Relaxed crystal structures

ScRhAl5 (P4/mmm), relaxed in MS2:
{"group": "P4/mmm", "cell": {"a": 4.186, "c": 6.721}, "sites": [["Sc", "1a", 0, 0, 0], ["Rh", "1b", 0, 0, 0.5], ["Al", "1c", 0.5, 0.5, 0], ["Al", "4i", 0, 0.5, 0.2967]]}
